Relaxed crystal structures

Ca4ZnFe3Si8O24 (P2), relaxed in r2SCAN+U:
{"group": "P2", "cell": {"a": 5.258, "b": 9.012, "c": 9.837, "beta": 104.99}, "sites": [["Ca", "1a", 0, 0, 0], ["Ca", "1b", 0, 0.4975, 0.5], ["Ca", "1c", 0.5, 0.5982, 0], ["Ca", "1d", 0.5, 0.0982, 0.5], ["Zn", "1a", 0, 0.3917, 0], ["Fe", "1b", 0, 0.8892, 0.5], ["Fe", "1c", 0.5, 0.2059, 0], ["Fe", "1d", 0.5, 0.7064, 0.5], ["Si", "2e", 0.0144, 0.7035, 0.2115], ["Si", "2e", 0.0182, 0.2064, 0.7127], ["Si", "2e", 0.4802, 0.3909, 0.2869], ["Si", "2e", 0.4855, 0.8892, 0.7884], ["O", "2e", 0.0729, 0.0522, 0.363], ["O", "2e", 0.0766, 0.5487, 0.8631], ["O", "2e", 0.0952, 0.706, 0.3802], ["O", "2e", 0.0971, 0.2095, 0.8813], ["O", "2e", 0.2425, 0.3185, 0.3505], ["O", "2e", 0.2472, 0.8153, 0.8505], ["O", "2e", 0.253, 0.7774, 0.1495], ["O", "2e", 0.2591, 0.2785, 0.6513], ["O", "2e", 0.3955, 0.3891, 0.1177], ["O", "2e", 0.4048, 0.889, 0.6197], ["O", "2e", 0.4253, 0.0434, 0.1359], ["O", "2e", 0.4268, 0.5447, 0.6375]]}

Ca8ZnFe6SnSi16O48 (C2), relaxed in r2SCAN+U:
{"group": "C2", "cell": {"a": 10.546, "b": 18.169, "c": 10.007, "beta": 106.08}, "sites": [["Ca", "2a", 0, 0, 0], ["Ca", "2a", 0, 0.4946, 0], ["Ca", "2b", 0, 0.4492, 0.5], ["Ca", "2b", 0, 0.9447, 0.5], ["Ca", "4c", 0.233, 0.1947, 0.9944], ["Ca", "4c", 0.2485, 0.2457, 0.5046], ["Zn", "2a", 0, 0.302, 0], ["Fe", "2b", 0, 0.1417, 0.5], ["Fe", "2b", 0, 0.6428, 0.5], ["Fe", "4c", 0.2469, 0.3949, 0.9988], ["Fe", "4c", 0.249, 0.5506, 0.4978], ["Sn", "2a", 0, 0.7984, 0], ["Si", "4c", 0.0956, 0.1431, 0.2136], ["Si", "4c", 0.0979, 0.3011, 0.7125], ["Si", "4c", 0.103, 0.6382, 0.2141], ["Si", "4c", 0.103, 0.8005, 0.7081], ["Si", "4c", 0.1498, 0.3927, 0.2878], ["Si", "4c", 0.1502, 0.5527, 0.7876], ["Si", "4c", 0.1513, 0.0464, 0.7866], ["Si", "4c", 0.1554, 0.8967, 0.2931], ["O", "4c", 0.0476, 0.8392, 0.3386], ["O", "4c", 0.0515, 0.6093, 0.8479], ["O", "4c", 0.052, 0.337, 0.3503], ["O", "4c", 0.0528, 0.1029, 0.8483], ["O", "4c", 0.0939, 0.219, 0.1342], ["O", "4c", 0.1037, 0.2236, 0.6398], ["O", "4c", 0.1036, 0.726, 0.6249], ["O", "4c", 0.1064, 0.0494, 0.6201], ["O", "4c", 0.1075, 0.3897, 0.1205], ["O", "4c", 0.108, 0.5525, 0.6205], ["O", "4c", 0.1232, 0.7142, 0.1431], ["O", "4c", 0.1233, 0.9092, 0.1301], ["O", "4c", 0.1389, 0.47, 0.3579], ["O", "4c", 0.1398, 0.1433, 0.3801], ["O", "4c", 0.1414, 0.3049, 0.8805], ["O", "4c", 0.1405, 0.4772, 0.864], ["O", "4c", 0.1425, 0.97, 0.8618], ["O", "4c", 0.1448, 0.6389, 0.3812], ["O", "4c", 0.1511, 0.9689, 0.3814], ["O", "4c", 0.1596, 0.7942, 0.8733], ["O", "4c", 0.1967, 0.5801, 0.1515], ["O", "4c", 0.1982, 0.355, 0.6489], ["O", "4c", 0.1988, 0.0898, 0.1523], ["O", "4c", 0.1987, 0.8577, 0.6458]]}

Ca8ZnBeFe6Si16O48 (C2), relaxed in r2SCAN+U:
{"group": "C2", "cell": {"a": 10.498, "b": 18.076, "c": 9.799, "beta": 105.02}, "sites": [["Ca", "2a", 0, 0, 0], ["Ca", "2a", 0, 0.4999, 0], ["Ca", "2b", 0, 0.4524, 0.5], ["Ca", "2b", 0, 0.9531, 0.5], ["Ca", "4c", 0.2449, 0.7021, 0.9984], ["Ca", "4c", 0.2494, 0.2541, 0.5063], ["Zn", "2a", 0, 0.8047, 0], ["Be", "2a", 0, 0.273, 0], ["Fe", "2b", 0, 0.1499, 0.5], ["Fe", "2b", 0, 0.6492, 0.5], ["Fe", "4c", 0.2441, 0.396, 0.0026], ["Fe", "4c", 0.2484, 0.0578, 0.4967], ["Si", "4c", 0.0868, 0.3051, 0.7223], ["Si", "4c", 0.0924, 0.8066, 0.7113], ["Si", "4c", 0.0979, 0.1494, 0.2081], ["Si", "4c", 0.1008, 0.649, 0.2122], ["Si", "4c", 0.1494, 0.0562, 0.7874], ["Si", "4c", 0.1494, 0.5571, 0.7876], ["Si", "4c", 0.158, 0.8975, 0.2823], ["Si", "4c", 0.16, 0.4007, 0.2897], ["O", "4c", 0.0483, 0.6123, 0.8507], ["O", "4c", 0.049, 0.111, 0.8522], ["O", "4c", 0.0595, 0.8412, 0.3475], ["O", "4c", 0.0611, 0.3421, 0.3497], ["O", "4c", 0.0983, 0.2253, 0.1227], ["O", "4c", 0.1005, 0.2294, 0.6438], ["O", "4c", 0.1054, 0.7305, 0.6348], ["O", "4c", 0.1057, 0.0584, 0.6178], ["O", "4c", 0.1063, 0.5585, 0.6185], ["O", "4c", 0.1081, 0.7269, 0.1384], ["O", "4c", 0.1139, 0.8952, 0.1124], ["O", "4c", 0.1154, 0.3023, 0.8931], ["O", "4c", 0.1168, 0.4028, 0.1223], ["O", "4c", 0.1363, 0.8052, 0.8809], ["O", "4c", 0.1397, 0.9786, 0.8593], ["O", "4c", 0.1428, 0.1516, 0.3771], ["O", "4c", 0.1434, 0.4795, 0.8602], ["O", "4c", 0.1447, 0.6487, 0.3813], ["O", "4c", 0.148, 0.9744, 0.3578], ["O", "4c", 0.1504, 0.4758, 0.3711], ["O", "4c", 0.1893, 0.8645, 0.6485], ["O", "4c", 0.1915, 0.3608, 0.6638], ["O", "4c", 0.2019, 0.594, 0.1497], ["O", "4c", 0.2029, 0.0963, 0.149]]}

Ca8HgZnFe6Si16O48 (C2), relaxed in r2SCAN+U:
{"group": "C2", "cell": {"a": 10.536, "b": 18.139, "c": 9.963, "beta": 106}, "sites": [["Ca", "2a", 0, 0, 0], ["Ca", "2a", 0, 0.4958, 0], ["Ca", "2b", 0, 0.4494, 0.5], ["Ca", "2b", 0, 0.9464, 0.5], ["Ca", "4c", 0.2415, 0.197, 0.9956], ["Ca", "4c", 0.2497, 0.7461, 0.4949], ["Hg", "2a", 0, 0.8, 0], ["Zn", "2a", 0, 0.3019, 0], ["Fe", "2b", 0, 0.143, 0.5], ["Fe", "2b", 0, 0.6431, 0.5], ["Fe", "4c", 0.247, 0.3952, 0.0003], ["Fe", "4c", 0.2495, 0.0508, 0.4992], ["Si", "4c", 0.0965, 0.1447, 0.2121], ["Si", "4c", 0.0977, 0.3015, 0.7127], ["Si", "4c", 0.1011, 0.8016, 0.7087], ["Si", "4c", 0.1028, 0.6402, 0.2163], ["Si", "4c", 0.1505, 0.3933, 0.2885], ["Si", "4c", 0.1511, 0.049, 0.7871], ["Si", "4c", 0.151, 0.5534, 0.7885], ["Si", "4c", 0.1538, 0.8955, 0.2904], ["O", "4c", 0.0493, 0.8396, 0.3438], ["O", "4c", 0.0513, 0.61, 0.8487], ["O", "4c", 0.0521, 0.3377, 0.3507], ["O", "4c", 0.0528, 0.1057, 0.8492], ["O", "4c", 0.0997, 0.2209, 0.134], ["O", "4c", 0.1037, 0.2244, 0.6384], ["O", "4c", 0.1036, 0.7259, 0.6294], ["O", "4c", 0.1066, 0.0508, 0.6198], ["O", "4c", 0.1073, 0.3911, 0.1206], ["O", "4c", 0.1079, 0.5528, 0.621], ["O", "4c", 0.1162, 0.902, 0.1241], ["O", "4c", 0.1252, 0.7178, 0.153], ["O", "4c", 0.1403, 0.1445, 0.3793], ["O", "4c", 0.1402, 0.3045, 0.8811], ["O", "4c", 0.1412, 0.4704, 0.3605], ["O", "4c", 0.1423, 0.9725, 0.8626], ["O", "4c", 0.1433, 0.4775, 0.8652], ["O", "4c", 0.1445, 0.6383, 0.3839], ["O", "4c", 0.1482, 0.9703, 0.3721], ["O", "4c", 0.1547, 0.7993, 0.8756], ["O", "4c", 0.1969, 0.583, 0.1512], ["O", "4c", 0.1982, 0.0901, 0.1508], ["O", "4c", 0.1981, 0.3563, 0.6502], ["O", "4c", 0.1983, 0.8579, 0.6461]]}

Ca8CdZnFe6Si16O48 (C2), relaxed in r2SCAN+U:
{"group": "C2", "cell": {"a": 10.531, "b": 18.106, "c": 9.943, "beta": 106.02}, "sites": [["Ca", "2a", 0, 0, 0], ["Ca", "2a", 0, 0.4965, 0], ["Ca", "2b", 0, 0.4494, 0.5], ["Ca", "2b", 0, 0.947, 0.5], ["Ca", "4c", 0.2437, 0.1972, 0.997], ["Ca", "4c", 0.2499, 0.7472, 0.4965], ["Cd", "2a", 0, 0.8023, 0], ["Zn", "2a", 0, 0.3019, 0], ["Fe", "2b", 0, 0.1435, 0.5], ["Fe", "2b", 0, 0.6437, 0.5], ["Fe", "4c", 0.2474, 0.3953, 0.0003], ["Fe", "4c", 0.2499, 0.0518, 0.4998], ["Si", "4c", 0.097, 0.1452, 0.212], ["Si", "4c", 0.0976, 0.3019, 0.7128], ["Si", "4c", 0.1, 0.8019, 0.7099], ["Si", "4c", 0.1015, 0.642, 0.2144], ["Si", "4c", 0.1513, 0.0501, 0.7875], ["Si", "4c", 0.1509, 0.3937, 0.2881], ["Si", "4c", 0.151, 0.5534, 0.7882], ["Si", "4c", 0.1538, 0.8957, 0.29], ["O", "4c", 0.0506, 0.8396, 0.3457], ["O", "4c", 0.0517, 0.6098, 0.8491], ["O", "4c", 0.0526, 0.1065, 0.8496], ["O", "4c", 0.0527, 0.3378, 0.3506], ["O", "4c", 0.1014, 0.2216, 0.1346], ["O", "4c", 0.104, 0.726, 0.6312], ["O", "4c", 0.1047, 0.2248, 0.6386], ["O", "4c", 0.1068, 0.0515, 0.6198], ["O", "4c", 0.1073, 0.3916, 0.12], ["O", "4c", 0.1077, 0.5532, 0.6204], ["O", "4c", 0.114, 0.8999, 0.123], ["O", "4c", 0.1186, 0.7193, 0.1464], ["O", "4c", 0.1403, 0.3045, 0.8815], ["O", "4c", 0.1406, 0.145, 0.3795], ["O", "4c", 0.1417, 0.4709, 0.3607], ["O", "4c", 0.1433, 0.4772, 0.8643], ["O", "4c", 0.1431, 0.9734, 0.8633], ["O", "4c", 0.1442, 0.6403, 0.3824], ["O", "4c", 0.1477, 0.9711, 0.3703], ["O", "4c", 0.1498, 0.8002, 0.8772], ["O", "4c", 0.1974, 0.3572, 0.6503], ["O", "4c", 0.1972, 0.5849, 0.1506], ["O", "4c", 0.1981, 0.0901, 0.1507], ["O", "4c", 0.1978, 0.8582, 0.6476]]}

Ca8MgZnFe6Si16O48 (C2), relaxed in r2SCAN+U:
{"group": "C2", "cell": {"a": 10.519, "b": 18.015, "c": 9.873, "beta": 105.92}, "sites": [["Ca", "2a", 0, 0, 0], ["Ca", "2a", 0, 0.4996, 0], ["Ca", "2b", 0, 0.4507, 0.5], ["Ca", "2b", 0, 0.9506, 0.5], ["Ca", "4c", 0.25, 0.2005, 0.9996], ["Ca", "4c", 0.25, 0.2512, 0.5002], ["Mg", "2a", 0, 0.305, 0], ["Zn", "2a", 0, 0.804, 0], ["Fe", "2b", 0, 0.1467, 0.5], ["Fe", "2b", 0, 0.6466, 0.5], ["Fe", "4c", 0.2498, 0.0553, 0.4997], ["Fe", "4c", 0.2499, 0.8968, 0], ["Si", "4c", 0.0967, 0.3043, 0.7137], ["Si", "4c", 0.0968, 0.8044, 0.7132], ["Si", "4c", 0.0985, 0.1486, 0.2107], ["Si", "4c", 0.0988, 0.648, 0.2116], ["Si", "4c", 0.1511, 0.0552, 0.7882], ["Si", "4c", 0.1514, 0.5553, 0.7886], ["Si", "4c", 0.1525, 0.3966, 0.287], ["Si", "4c", 0.1528, 0.8967, 0.2873], ["O", "4c", 0.0514, 0.1109, 0.8506], ["O", "4c", 0.0513, 0.611, 0.8507], ["O", "4c", 0.054, 0.3405, 0.3511], ["O", "4c", 0.0538, 0.8408, 0.3505], ["O", "4c", 0.1049, 0.2256, 0.1342], ["O", "4c", 0.1054, 0.7274, 0.6377], ["O", "4c", 0.1058, 0.2273, 0.6381], ["O", "4c", 0.1073, 0.0554, 0.6194], ["O", "4c", 0.107, 0.3939, 0.1184], ["O", "4c", 0.1074, 0.5553, 0.6198], ["O", "4c", 0.1068, 0.7255, 0.1372], ["O", "4c", 0.1078, 0.8952, 0.1186], ["O", "4c", 0.137, 0.3052, 0.8828], ["O", "4c", 0.139, 0.8053, 0.8825], ["O", "4c", 0.1424, 0.1475, 0.3796], ["O", "4c", 0.1427, 0.6466, 0.3805], ["O", "4c", 0.1445, 0.4739, 0.3619], ["O", "4c", 0.145, 0.4781, 0.8645], ["O", "4c", 0.1455, 0.9738, 0.3633], ["O", "4c", 0.1446, 0.9779, 0.8636], ["O", "4c", 0.1963, 0.3605, 0.6519], ["O", "4c", 0.1963, 0.8606, 0.6514], ["O", "4c", 0.1988, 0.0925, 0.1493], ["O", "4c", 0.1987, 0.5923, 0.1495]]}

Ca8PbZnFe6Si16O48 (C2), relaxed in r2SCAN+U:
{"group": "C2", "cell": {"a": 10.554, "b": 18.209, "c": 10.01, "beta": 106.06}, "sites": [["Ca", "2a", 0, 0, 0], ["Ca", "2a", 0, 0.4949, 0], ["Ca", "2b", 0, 0.4492, 0.5], ["Ca", "2b", 0, 0.9442, 0.5], ["Ca", "4c", 0.2313, 0.195, 0.993], ["Ca", "4c", 0.2496, 0.2441, 0.5074], ["Pb", "2a", 0, 0.7991, 0], ["Zn", "2a", 0, 0.3021, 0], ["Fe", "2b", 0, 0.1413, 0.5], ["Fe", "2b", 0, 0.6422, 0.5], ["Fe", "4c", 0.2451, 0.3951, 0.9998], ["Fe", "4c", 0.2499, 0.0493, 0.5002], ["Si", "4c", 0.0951, 0.1428, 0.2135], ["Si", "4c", 0.098, 0.3008, 0.7123], ["Si", "4c", 0.1055, 0.6364, 0.2166], ["Si", "4c", 0.1049, 0.8003, 0.7074], ["Si", "4c", 0.1494, 0.3925, 0.2891], ["Si", "4c", 0.1502, 0.553, 0.7883], ["Si", "4c", 0.1509, 0.0452, 0.7861], ["Si", "4c", 0.1543, 0.8957, 0.2921], ["O", "4c", 0.0458, 0.8388, 0.3371], ["O", "4c", 0.0502, 0.6092, 0.8475], ["O", "4c", 0.0509, 0.3373, 0.351], ["O", "4c", 0.0529, 0.102, 0.848], ["O", "4c", 0.092, 0.2186, 0.1339], ["O", "4c", 0.102, 0.2234, 0.6393], ["O", "4c", 0.1039, 0.7258, 0.6244], ["O", "4c", 0.106, 0.0485, 0.6198], ["O", "4c", 0.1069, 0.3898, 0.1216], ["O", "4c", 0.1082, 0.5521, 0.6213], ["O", "4c", 0.1221, 0.9072, 0.1283], ["O", "4c", 0.1326, 0.7125, 0.1524], ["O", "4c", 0.1394, 0.1428, 0.3799], ["O", "4c", 0.1394, 0.4695, 0.3595], ["O", "4c", 0.1409, 0.3052, 0.8804], ["O", "4c", 0.1408, 0.969, 0.8614], ["O", "4c", 0.142, 0.4777, 0.8653], ["O", "4c", 0.1452, 0.6362, 0.3837], ["O", "4c", 0.1498, 0.9683, 0.3787], ["O", "4c", 0.1643, 0.7949, 0.8721], ["O", "4c", 0.1963, 0.5773, 0.1525], ["O", "4c", 0.1989, 0.0902, 0.1519], ["O", "4c", 0.1994, 0.8573, 0.6437], ["O", "4c", 0.1998, 0.354, 0.6497]]}
